Relaxed structures from a DFT study of Zr(NMe2)4 adsorbed on amorphous HfO2 with 6.7 OH per nm²

They can include metastable forms and reference structures, such as a clean host or a free molecule. Learned potentials proposed many of the starting structures, and made any amorphous part.

A slab (C8H38Hf28N4O63Zr), relaxed in r2SCAN+rVV10 with the first 49 atoms held:
142
Lattice="11.0452 0 0 -0.3012 10.8186 0 0 0 37" pbc="T T F"
H 3.936 6.808 5
O 4.146 7.473 5.655
H 0.503 1.544 6.021
H 2.618 3.776 6.006
O 1.034 0.885 6.479
O 1.971 3.436 6.627
H 6.892 8.544 6.691
O 1.544 9.102 6.869
O 9.528 8.735 7.066
Hf 3.057 7.979 7.209
H 4.377 10.627 7.22
O 2.018 6.307 7.3
O 4.565 9.685 7.311
O 6.901 8.257 7.61
Hf -0.088 9.996 7.559
O 10.165 4.413 7.75
Hf 2.333 1.742 7.914
O 4.261 1.958 7.916
Hf 1.026 4.792 7.981
H 6.879 6.044 7.958
O 9.872 0.572 8.287
O 6.962 5.309 8.578
O 7.571 2.533 8.751
Hf 8.725 8.243 8.782
O 1.72 0.124 8.932
Hf 5.617 9.168 9.042
O 1.548 3.061 9.13
Hf 8.717 4.309 9.109
O 3.958 7.954 9.117
Hf 5.618 2.347 9.356
O 9.403 6.454 9.389
O 10.53 9.066 9.431
O 5.564 0.263 9.567
Hf 8.797 1.012 9.78
O 7.66 9.826 9.836
O 0.983 5.385 9.872
O 5.046 4.194 9.951
O 6.887 7.56 9.973
O 9.74 2.813 10.215
Hf 6.206 5.764 10.69
O 1.466 8.172 10.661
Hf 0.733 10.249 10.7
Hf -0.152 6.857 10.828
Hf 0.517 3.438 10.92
O 7.726 4.499 10.956
O 4.279 2.079 11.061
O 6.846 1.814 11.203
Hf 3.387 7.977 11.179
O 5.192 9.052 11.168
O 9.951 0.165 11.264
O 0.978 1.473 11.336
O 4.185 6.123 11.328
Hf 5.17 0.305 11.637
O 10.283 5.039 11.571
O 2.795 10.185 11.56
Hf 4.026 4.006 11.79
O 9.403 8.112 11.79
Hf 7.381 8.667 11.768
O 2.079 3.863 12.127
O 6.792 6.845 12.489
O 6.707 10.45 12.504
Hf 7.495 3.143 12.586
O 5.793 4.259 12.601
O 0.452 9.919 12.724
O 0.4 6.875 12.9
Hf 10.769 1.062 12.975
O 10.95 3.161 13.187
O 8.848 1.728 13.283
O 3.036 8.125 13.265
O 4.479 0.081 13.548
Hf 10.244 5.178 13.55
Hf 10.174 8.603 13.73
Hf 2.257 10.068 13.739
O 8.299 4.711 13.788
H 5.788 4.889 13.874
O 3.207 5.209 13.883
O 7.926 8.749 13.893
O 6.539 1.879 14.046
O 1.529 1.243 14.064
O 3.872 2.872 14.129
Hf 1.823 3.303 14.099
Hf 7.901 0.147 14.157
O 9.613 10.525 14.392
Hf 7.464 6.645 14.455
Hf 1.978 6.8 14.451
O 9.5 6.859 14.571
O 0.751 5.038 14.809
O 5.843 5.33 14.807
O 0.992 8.635 14.85
Hf 4.881 1.412 15.022
H 5.948 8.654 15.47
O 3.317 0.035 15.672
Hf 4.098 4.771 15.684
O 6.529 0.012 15.783
O 6.246 7.793 15.786
O 2.994 6.399 16.145
O 2.354 3.565 16.178
H 7.165 3.981 16.226
H 2.62 0.293 16.283
H 8.909 4.035 16.437
O 4.952 2.851 16.55
H 1.664 4.158 16.504
H 6.306 10.294 16.591
N 7.926 5.887 16.701
H 10.043 6.115 16.744
H 8.548 9.358 16.732
C 7.956 4.43 16.819
H 4.164 9.471 17.029
H 5.597 3.041 17.235
C 9.16 6.385 17.333
H 9.174 7.477 17.401
O 5.168 5.367 17.527
H 3.721 7.236 17.512
H 8.488 0.02 17.629
C 8.319 9.749 17.728
Zr 6.465 7.129 17.836
H 7.867 4.112 17.869
C 3.811 9.173 18.011
H 2.72 9.281 18.01
H 4.524 5.259 18.234
H 9.275 5.978 18.346
N 4.189 7.78 18.269
N 7.143 9.108 18.294
H 9.216 9.602 18.353
H 4.232 9.835 18.767
H 6.665 0 19.287
C 6.751 9.809 19.502
C 3.627 7.339 19.552
H 2.537 7.445 19.562
H 5.855 4.563 19.674
N 6.952 6.366 19.736
H 3.878 6.297 19.758
H 5.978 9.258 20.042
H 8.361 7.871 20.164
H 7.597 9.94 20.194
C 6.525 5.116 20.333
H 4.046 7.937 20.363
H 7.383 4.459 20.549
C 7.926 6.982 20.619
H 8.748 6.285 20.846
H 6.01 5.281 21.293
H 7.481 7.27 21.585

A slab (C8H38Hf28N4O63Zr), relaxed in r2SCAN+rVV10 with the first 49 atoms held:
142
Lattice="11.0452 0 0 -0.3012 10.8186 0 0 0 37" pbc="T T F"
H 3.936 6.808 5
O 4.146 7.473 5.655
H 0.503 1.544 6.021
H 2.618 3.776 6.006
O 1.034 0.885 6.479
O 1.971 3.436 6.627
H 6.892 8.544 6.691
O 1.544 9.102 6.869
O 9.528 8.735 7.066
Hf 3.057 7.979 7.209
H 4.377 10.627 7.22
O 2.018 6.307 7.3
O 4.565 9.685 7.311
O 6.901 8.257 7.61
Hf -0.088 9.996 7.559
O 10.165 4.413 7.75
Hf 2.333 1.742 7.914
O 4.261 1.958 7.916
Hf 1.026 4.792 7.981
H 6.879 6.044 7.958
O 9.872 0.572 8.287
O 6.962 5.309 8.578
O 7.571 2.533 8.751
Hf 8.725 8.243 8.782
O 1.72 0.124 8.932
Hf 5.617 9.168 9.042
O 1.548 3.061 9.13
Hf 8.717 4.309 9.109
O 3.958 7.954 9.117
Hf 5.618 2.347 9.356
O 9.403 6.454 9.389
O 10.53 9.066 9.431
O 5.564 0.263 9.567
Hf 8.797 1.012 9.78
O 7.66 9.826 9.836
O 0.983 5.385 9.872
O 5.046 4.194 9.951
O 6.887 7.56 9.973
O 9.74 2.813 10.215
Hf 6.206 5.764 10.69
O 1.466 8.172 10.661
Hf 0.733 10.249 10.7
Hf -0.152 6.857 10.828
Hf 0.517 3.438 10.92
O 7.726 4.499 10.956
O 4.279 2.079 11.061
O 6.846 1.814 11.203
Hf 3.387 7.977 11.179
O 5.192 9.052 11.168
O 9.955 0.164 11.262
O 0.978 1.471 11.336
O 4.187 6.121 11.326
O 2.794 10.171 11.548
Hf 5.172 0.306 11.623
O 10.284 5.033 11.573
Hf 4.022 4.014 11.783
O 9.399 8.113 11.797
Hf 7.378 8.655 11.775
O 2.084 3.822 12.128
O 6.789 6.843 12.51
O 6.71 10.446 12.489
Hf 7.498 3.15 12.596
O 5.784 4.248 12.611
O 0.457 9.915 12.723
O 0.406 6.869 12.888
Hf 10.778 1.062 12.976
O -0.086 3.16 13.208
O 8.857 1.735 13.257
O 3.061 8.121 13.262
O 4.444 0.138 13.513
Hf 10.245 5.18 13.551
Hf 10.184 8.601 13.736
Hf 2.259 10.066 13.733
O 8.289 4.736 13.786
H 5.797 4.926 13.857
O 3.209 5.166 13.858
O 7.91 8.738 13.924
Hf 7.908 0.143 14.133
O 1.551 1.228 14.072
O 6.577 1.896 14.11
Hf 1.834 3.299 14.115
O 3.882 2.86 14.223
Hf 2.006 6.788 14.433
O 9.619 10.519 14.381
Hf 7.464 6.683 14.5
O 9.501 6.859 14.557
O 0.764 5.052 14.809
O 5.845 5.365 14.795
O 0.999 8.614 14.841
Hf 4.912 1.352 15.044
H 5.2 7.638 15.65
Hf 4.122 4.71 15.672
O 3.087 10.716 15.681
O 6.192 10.691 15.657
O 6.116 7.781 15.939
H 6.066 9.741 15.855
O 3.122 6.445 16.069
O 2.346 3.593 16.205
H 8.986 4.096 16.225
H 7.234 4.028 16.329
H 2.733 0.036 16.371
H 1.66 4.189 16.532
O 4.967 2.777 16.597
H 10.189 5.985 16.674
C 8.118 4.463 16.791
N 8.062 5.929 16.754
H 5.698 2.924 17.201
H 9.441 7.486 17.213
C 9.363 6.4 17.262
H 4.3 9.602 17.413
O 5.2 5.291 17.456
H 3.779 7.298 17.522
H 8.233 4.089 17.819
H 6.362 10.272 17.943
Zr 6.516 6.969 17.997
H 8.079 10.606 18.124
H 4.894 4.812 18.231
H 9.512 6.084 18.306
C 3.941 9.16 18.339
N 4.231 7.722 18.356
H 2.86 9.34 18.398
C 7.22 10.088 18.58
N 7.485 8.674 18.741
H 6.591 3.949 19.137
H 9.545 8.948 19.14
H 4.423 9.645 19.189
H 3.755 6.038 19.541
C 3.59 7.114 19.531
H 2.51 7.304 19.526
C 8.643 8.527 19.61
H 7.038 10.573 19.554
N 6.633 5.94 19.83
H 8.843 7.481 19.841
C 6.528 4.516 20.066
H 4.015 7.535 20.442
H 5.582 4.251 20.573
H 8.497 9.06 20.562
H 7.337 4.154 20.718
H 6.599 7.7 20.987
C 6.616 6.618 21.114
H 5.728 6.331 21.7
H 7.494 6.357 21.726

A slab (C8H38Hf28N4O63Zr), relaxed in r2SCAN+rVV10 with the first 49 atoms held:
142
Lattice="11.0452 0 0 -0.3012 10.8186 0 0 0 37" pbc="T T F"
H 3.936 6.808 5
O 4.146 7.473 5.655
H 0.503 1.544 6.021
H 2.618 3.776 6.006
O 1.034 0.885 6.479
O 1.971 3.436 6.627
H 6.892 8.544 6.691
O 1.544 9.102 6.869
O 9.528 8.735 7.066
Hf 3.057 7.979 7.209
H 4.377 10.627 7.22
O 2.018 6.307 7.3
O 4.565 9.685 7.311
O 6.901 8.257 7.61
Hf -0.088 9.996 7.559
O 10.165 4.413 7.75
Hf 2.333 1.742 7.914
O 4.261 1.958 7.916
Hf 1.026 4.792 7.981
H 6.879 6.044 7.958
O 9.872 0.572 8.287
O 6.962 5.309 8.578
O 7.571 2.533 8.751
Hf 8.725 8.243 8.782
O 1.72 0.124 8.932
Hf 5.617 9.168 9.042
O 1.548 3.061 9.13
Hf 8.717 4.309 9.109
O 3.958 7.954 9.117
Hf 5.618 2.347 9.356
O 9.403 6.454 9.389
O 10.53 9.066 9.431
O 5.564 0.263 9.567
Hf 8.797 1.012 9.78
O 7.66 9.826 9.836
O 0.983 5.385 9.872
O 5.046 4.194 9.951
O 6.887 7.56 9.973
O 9.74 2.813 10.215
Hf 6.206 5.764 10.69
O 1.466 8.172 10.661
Hf 0.733 10.249 10.7
Hf -0.152 6.857 10.828
Hf 0.517 3.438 10.92
O 7.726 4.499 10.956
O 4.279 2.079 11.061
O 6.846 1.814 11.203
Hf 3.387 7.977 11.179
O 5.192 9.052 11.168
O 9.953 0.163 11.264
O 0.977 1.471 11.337
O 4.185 6.121 11.327
Hf 5.169 0.305 11.628
O 10.286 5.035 11.574
O 2.796 10.174 11.551
Hf 4.023 4.011 11.785
O 9.4 8.112 11.793
Hf 7.379 8.66 11.773
O 2.083 3.83 12.129
O 6.788 6.844 12.5
O 6.705 10.446 12.496
Hf 7.497 3.146 12.592
O 5.786 4.252 12.61
O 0.456 9.918 12.723
O 0.405 6.872 12.891
Hf 10.776 1.062 12.977
O -0.088 3.161 13.206
O 8.854 1.732 13.262
O 3.059 8.124 13.266
O 4.449 0.138 13.522
Hf 10.248 5.182 13.553
Hf 10.181 8.604 13.732
Hf 2.26 10.072 13.736
O 8.293 4.733 13.782
H 5.793 4.908 13.861
O 3.203 5.18 13.864
O 7.924 8.741 13.911
Hf 7.903 0.146 14.14
O 1.547 1.231 14.071
O 6.569 1.898 14.094
Hf 1.832 3.299 14.113
O 3.879 2.868 14.203
Hf 1.995 6.798 14.44
O 9.617 10.523 14.387
Hf 7.471 6.665 14.477
O 9.508 6.863 14.567
O 0.76 5.051 14.811
O 5.84 5.355 14.798
O 0.997 8.624 14.844
Hf 4.911 1.37 15.047
H 5.226 7.685 15.565
Hf 4.11 4.726 15.666
O 3.08 10.739 15.68
O 6.204 10.745 15.7
O 6.143 7.773 15.869
H 6.086 9.814 15.964
O 3.091 6.443 16.088
O 2.338 3.596 16.201
H 7.154 4.005 16.238
H 8.909 3.991 16.334
H 2.727 0.063 16.37
H 1.646 4.194 16.511
O 4.958 2.815 16.57
N 8.023 5.88 16.695
H 10.15 5.869 16.735
C 7.999 4.415 16.784
H 8.354 9.133 16.777
H 5.577 3.001 17.279
C 9.307 6.3 17.288
H 9.442 7.382 17.257
H 4.395 9.579 17.317
O 5.141 5.31 17.517
H 3.759 7.314 17.571
H 7.912 10.59 17.664
H 7.963 4.082 17.833
C 8.247 9.55 17.784
Zr 6.52 6.966 17.926
H 4.504 5.171 18.225
H 9.252 9.573 18.236
H 9.383 5.968 18.334
C 4.02 9.206 18.266
H 2.947 9.429 18.317
N 4.256 7.761 18.365
N 7.314 8.779 18.583
H 4.525 9.723 19.081
H 5.68 4.252 19.541
C 3.658 7.255 19.608
N 6.898 5.969 19.745
H 3.791 6.176 19.703
H 2.585 7.476 19.652
H 6.616 10.452 19.674
C 7.052 9.453 19.833
C 6.367 4.718 20.248
H 8.393 7.333 20.34
H 7.17 3.99 20.443
H 7.972 9.602 20.419
H 4.148 7.719 20.465
H 6.363 8.873 20.452
C 7.89 6.439 20.701
H 8.657 5.669 20.877
H 5.837 4.857 21.204
H 7.44 6.663 21.682

A slab (C8H38Hf28N4O63Zr), relaxed in r2SCAN+rVV10 with the first 49 atoms held:
142
Lattice="11.0452 0 0 -0.3012 10.8186 0 0 0 37" pbc="T T F"
H 3.936 6.808 5
O 4.146 7.473 5.655
H 0.503 1.544 6.021
H 2.618 3.776 6.006
O 1.034 0.885 6.479
O 1.971 3.436 6.627
H 6.892 8.544 6.691
O 1.544 9.102 6.869
O 9.528 8.735 7.066
Hf 3.057 7.979 7.209
H 4.377 10.627 7.22
O 2.018 6.307 7.3
O 4.565 9.685 7.311
O 6.901 8.257 7.61
Hf -0.088 9.996 7.559
O 10.165 4.413 7.75
Hf 2.333 1.742 7.914
O 4.261 1.958 7.916
Hf 1.026 4.792 7.981
H 6.879 6.044 7.958
O 9.872 0.572 8.287
O 6.962 5.309 8.578
O 7.571 2.533 8.751
Hf 8.725 8.243 8.782
O 1.72 0.124 8.932
Hf 5.617 9.168 9.042
O 1.548 3.061 9.13
Hf 8.717 4.309 9.109
O 3.958 7.954 9.117
Hf 5.618 2.347 9.356
O 9.403 6.454 9.389
O 10.53 9.066 9.431
O 5.564 0.263 9.567
Hf 8.797 1.012 9.78
O 7.66 9.826 9.836
O 0.983 5.385 9.872
O 5.046 4.194 9.951
O 6.887 7.56 9.973
O 9.74 2.813 10.215
Hf 6.206 5.764 10.69
O 1.466 8.172 10.661
Hf 0.733 10.249 10.7
Hf -0.152 6.857 10.828
Hf 0.517 3.438 10.92
O 7.726 4.499 10.956
O 4.279 2.079 11.061
O 6.846 1.814 11.203
Hf 3.387 7.977 11.179
O 5.192 9.052 11.168
O 9.958 0.167 11.26
O 0.984 1.477 11.339
O 4.185 6.125 11.33
Hf 5.165 0.303 11.632
O 10.285 5.04 11.576
O 2.796 10.187 11.558
Hf 4.029 3.999 11.797
O 9.402 8.115 11.788
Hf 7.378 8.668 11.773
O 2.075 3.883 12.126
O 6.792 6.846 12.494
O 6.698 10.452 12.513
Hf 7.505 3.149 12.58
O 5.804 4.266 12.584
O 0.453 9.923 12.725
O 0.398 6.879 12.901
Hf 10.774 1.064 12.976
O -0.088 3.162 13.193
O 8.85 1.724 13.27
O 3.035 8.134 13.263
O 4.47 0.101 13.547
Hf 10.248 5.179 13.556
Hf 10.168 8.605 13.727
Hf 2.255 10.077 13.744
O 8.305 4.707 13.794
H 5.789 4.869 13.863
O 3.206 5.224 13.89
O 7.93 8.753 13.894
O 1.539 1.247 14.07
O 6.554 1.913 14.072
O 3.882 2.878 14.071
Hf 1.836 3.311 14.094
Hf 7.906 0.149 14.159
Hf 1.973 6.815 14.44
O 9.616 10.529 14.391
Hf 7.459 6.636 14.464
O 9.496 6.86 14.568
O 0.759 5.04 14.814
O 5.851 5.293 14.802
O 0.99 8.645 14.851
Hf 4.888 1.429 15.001
H 5.917 8.641 15.448
O 3.338 0.02 15.684
Hf 4.091 4.821 15.701
O 6.514 -0.001 15.753
O 6.22 7.785 15.771
O 3.011 6.446 16.131
O 2.37 3.572 16.189
H 2.639 0.222 16.312
H 7.136 3.982 16.313
H 8.884 4.039 16.443
H 1.669 4.158 16.506
O 4.878 2.809 16.62
H 8.537 9.352 16.635
H 6.296 10.293 16.567
N 7.927 5.907 16.716
H 10.051 6.05 16.752
C 7.952 4.45 16.858
H 4.184 9.584 17.227
H 4.259 2.654 17.34
C 9.18 6.394 17.32
H 9.236 7.484 17.326
H 8.512 0.029 17.524
O 5.165 5.378 17.512
H 3.714 7.272 17.463
C 8.342 9.759 17.631
H 5.702 4.586 17.656
Zr 6.436 7.161 17.844
H 7.915 4.15 17.918
H 2.714 9.276 18.148
N 7.191 9.123 18.246
C 3.806 9.169 18.157
H 9.26 9.617 18.227
N 4.178 7.754 18.263
H 9.281 6.037 18.354
H 4.206 9.733 19
H 6.744 0.01 19.273
H 3.781 6.094 19.483
C 3.61 7.167 19.486
H 2.532 7.357 19.54
C 6.85 9.824 19.471
N 6.938 6.427 19.745
H 5.611 4.79 19.832
H 6.107 9.265 20.048
H 8.482 7.824 20.065
H 7.727 9.96 20.122
C 6.415 5.247 20.408
H 4.09 7.601 20.366
H 7.199 4.49 20.565
C 7.998 6.985 20.566
H 8.772 6.232 20.782
H 6.013 5.494 21.403
H 7.618 7.336 21.538

A slab (C8H38Hf28N4O63Zr), relaxed in r2SCAN+rVV10 with the first 49 atoms held:
142
Lattice="11.0452 0 0 -0.3012 10.8186 0 0 0 37" pbc="T T F"
H 3.936 6.808 5
O 4.146 7.473 5.655
H 0.503 1.544 6.021
H 2.618 3.776 6.006
O 1.034 0.885 6.479
O 1.971 3.436 6.627
H 6.892 8.544 6.691
O 1.544 9.102 6.869
O 9.528 8.735 7.066
Hf 3.057 7.979 7.209
H 4.377 10.627 7.22
O 2.018 6.307 7.3
O 4.565 9.685 7.311
O 6.901 8.257 7.61
Hf -0.088 9.996 7.559
O 10.165 4.413 7.75
Hf 2.333 1.742 7.914
O 4.261 1.958 7.916
Hf 1.026 4.792 7.981
H 6.879 6.044 7.958
O 9.872 0.572 8.287
O 6.962 5.309 8.578
O 7.571 2.533 8.751
Hf 8.725 8.243 8.782
O 1.72 0.124 8.932
Hf 5.617 9.168 9.042
O 1.548 3.061 9.13
Hf 8.717 4.309 9.109
O 3.958 7.954 9.117
Hf 5.618 2.347 9.356
O 9.403 6.454 9.389
O 10.53 9.066 9.431
O 5.564 0.263 9.567
Hf 8.797 1.012 9.78
O 7.66 9.826 9.836
O 0.983 5.385 9.872
O 5.046 4.194 9.951
O 6.887 7.56 9.973
O 9.74 2.813 10.215
Hf 6.206 5.764 10.69
O 1.466 8.172 10.661
Hf 0.733 10.249 10.7
Hf -0.152 6.857 10.828
Hf 0.517 3.438 10.92
O 7.726 4.499 10.956
O 4.279 2.079 11.061
O 6.846 1.814 11.203
Hf 3.387 7.977 11.179
O 5.192 9.052 11.168
O 9.969 0.185 11.261
O 1.005 1.497 11.363
O 4.176 6.139 11.354
Hf 5.157 0.309 11.649
O 10.283 5.048 11.606
O 2.782 10.188 11.575
Hf 4.036 3.946 11.798
O 9.413 8.109 11.815
Hf 7.381 8.691 11.752
O 2.058 4.091 12.144
O 6.778 6.884 12.456
O 6.704 10.467 12.488
Hf 7.44 3.17 12.596
O 5.79 4.363 12.602
O 0.436 9.913 12.733
O 0.415 6.854 12.931
Hf 10.758 1.068 12.997
O -0.052 3.155 13.188
O 8.831 1.768 13.312
O 3.009 8.095 13.259
O 4.471 0.074 13.56
O 3.833 2.748 13.599
Hf 10.268 5.149 13.595
Hf 10.152 8.621 13.758
Hf 2.251 10.087 13.75
O 8.298 4.727 13.851
O 7.898 8.744 13.884
O 6.472 1.919 13.997
H 5.602 5.152 13.998
O 1.522 1.218 14.093
Hf 1.892 3.327 14.059
Hf 7.834 0.191 14.156
O 3.215 5.159 14.304
Hf 7.496 6.669 14.369
Hf 1.933 6.814 14.399
O 9.568 10.53 14.389
O 9.53 6.847 14.625
Hf 4.719 1.574 14.933
O 0.781 4.978 14.86
O 5.769 5.603 14.88
O 0.984 8.636 14.868
O 3.353 0.014 15.697
O 6.439 0.131 15.729
O 2.936 3.023 15.954
H 6.342 3.368 16.12
Hf 4.167 4.954 16.103
H 5.908 10.112 16.149
O 5.404 3.177 16.226
O 2.937 6.748 16.24
H 2.639 0.214 16.31
O 7.166 7.34 16.281
H 7.882 7.785 16.739
H 2.486 2.783 16.768
H 3.09 7.415 16.952
H 6.107 6.516 17.126
O 5.361 5.95 17.479
H 1.625 9.138 17.709
H 3.99 10.01 17.669
H 1.375 5.392 17.803
H 1.421 3.648 18.039
N 3.302 4.656 18.238
C 1.851 4.604 18.39
H 3.686 2.561 18.494
N 3.311 8.253 18.638
C 1.902 8.604 18.63
H 5.213 9.159 18.63
C 4.156 9.442 18.593
H 1.277 7.707 18.669
H 7.392 5.658 18.871
C 3.908 3.535 18.962
H 4.999 3.626 18.967
Zr 4.238 6.485 19.251
H 1.548 4.696 19.441
H 8.135 7.169 19.424
H 3.959 10.11 19.444
H 1.634 9.239 19.487
C 7.434 6.364 19.701
H 3.552 3.491 19.999
N 6.122 6.88 19.995
H 7.876 5.85 20.57
H 1.525 6.837 20.77
H 6.784 8.696 20.858
N 3.421 5.985 21.113
C 6.15 7.827 21.09
H 5.143 8.2 21.309
C 2.07 6.276 21.535
H 5.156 5.055 21.837
H 1.489 5.364 21.751
H 6.537 7.376 22.018
C 4.126 5.254 22.142
H 3.647 4.287 22.368
H 2.057 6.883 22.454
H 4.158 5.818 23.088

A slab (C8H38Hf28N4O63Zr), relaxed in r2SCAN+rVV10 with the first 49 atoms held:
142
Lattice="11.0452 0 0 -0.3012 10.8186 0 0 0 37" pbc="T T F"
H 3.936 6.808 5
O 4.146 7.473 5.655
H 0.503 1.544 6.021
H 2.618 3.776 6.006
O 1.034 0.885 6.479
O 1.971 3.436 6.627
H 6.892 8.544 6.691
O 1.544 9.102 6.869
O 9.528 8.735 7.066
Hf 3.057 7.979 7.209
H 4.377 10.627 7.22
O 2.018 6.307 7.3
O 4.565 9.685 7.311
O 6.901 8.257 7.61
Hf -0.088 9.996 7.559
O 10.165 4.413 7.75
Hf 2.333 1.742 7.914
O 4.261 1.958 7.916
Hf 1.026 4.792 7.981
H 6.879 6.044 7.958
O 9.872 0.572 8.287
O 6.962 5.309 8.578
O 7.571 2.533 8.751
Hf 8.725 8.243 8.782
O 1.72 0.124 8.932
Hf 5.617 9.168 9.042
O 1.548 3.061 9.13
Hf 8.717 4.309 9.109
O 3.958 7.954 9.117
Hf 5.618 2.347 9.356
O 9.403 6.454 9.389
O 10.53 9.066 9.431
O 5.564 0.263 9.567
Hf 8.797 1.012 9.78
O 7.66 9.826 9.836
O 0.983 5.385 9.872
O 5.046 4.194 9.951
O 6.887 7.56 9.973
O 9.74 2.813 10.215
Hf 6.206 5.764 10.69
O 1.466 8.172 10.661
Hf 0.733 10.249 10.7
Hf -0.152 6.857 10.828
Hf 0.517 3.438 10.92
O 7.726 4.499 10.956
O 4.279 2.079 11.061
O 6.846 1.814 11.203
Hf 3.387 7.977 11.179
O 5.192 9.052 11.168
O 9.954 0.165 11.264
O 0.979 1.471 11.339
O 4.188 6.121 11.328
O 2.797 10.174 11.548
Hf 5.161 0.303 11.626
O 10.288 5.033 11.576
Hf 4.023 4.012 11.787
O 9.4 8.112 11.791
Hf 7.381 8.662 11.772
O 2.083 3.828 12.127
O 6.795 6.841 12.503
O 6.702 10.449 12.495
Hf 7.494 3.147 12.591
O 5.786 4.254 12.612
O 0.457 9.917 12.724
O 0.398 6.875 12.889
Hf 10.78 1.063 12.979
O -0.083 3.16 13.213
O 8.856 1.738 13.257
O 3.061 8.126 13.26
O 4.441 0.145 13.521
Hf 10.255 5.183 13.554
Hf 10.181 8.603 13.734
Hf 2.259 10.07 13.741
O 8.296 4.738 13.778
H 5.783 4.921 13.86
O 3.207 5.171 13.859
O 7.924 8.738 13.902
Hf 7.904 0.153 14.133
O 1.556 1.225 14.08
O 6.572 1.903 14.107
Hf 1.841 3.302 14.115
O 3.88 2.863 14.205
Hf 2.006 6.798 14.434
O 9.617 10.525 14.379
Hf 7.481 6.654 14.468
O 9.51 6.86 14.58
O 0.772 5.056 14.804
O 5.834 5.371 14.794
O 0.998 8.623 14.842
Hf 4.907 1.365 15.051
H 5.258 7.6 15.588
Hf 4.108 4.74 15.683
O 3.111 10.682 15.703
O 6.185 10.725 15.673
O 6.167 7.779 15.877
H 6.031 9.781 15.861
O 3.121 6.473 16.059
O 2.335 3.613 16.206
H 8.773 3.873 16.194
H 7.026 3.986 16.262
H 2.752 0.01 16.387
H 8.096 9.167 16.367
H 1.636 4.209 16.504
O 4.928 2.8 16.584
C 7.935 4.316 16.75
H 10.15 5.495 16.707
N 8.044 5.781 16.753
H 9.659 7.121 17.157
H 4.03 8.102 17.232
H 5.519 2.97 17.319
C 9.401 6.072 17.262
H 9.596 9.273 17.289
C 8.502 9.391 17.353
O 5.18 5.328 17.487
H 8.31 10.454 17.568
H 7.982 3.901 17.769
Zr 6.575 6.987 17.922
H 5.322 10.057 17.864
N 4.419 8.171 18.176
H 4.648 5.204 18.279
H 9.493 5.796 18.325
N 7.936 8.515 18.363
C 4.601 9.589 18.529
H 3.654 10.138 18.475
H 3.124 6.588 18.636
C 3.392 7.562 19.038
H 2.483 8.175 19.05
H 6.669 4.276 19.381
H 9.754 8.553 19.424
H 4.982 9.656 19.549
C 8.676 8.705 19.595
N 6.444 6.303 19.897
H 8.56 9.728 19.987
H 3.766 7.467 20.055
C 6.463 4.9 20.252
H 8.361 8.001 20.36
H 5.502 4.57 20.686
H 6.109 8.163 20.825
H 7.238 4.684 21.002
C 6.17 7.1 21.072
H 5.223 6.808 21.554
H 6.954 6.985 21.836
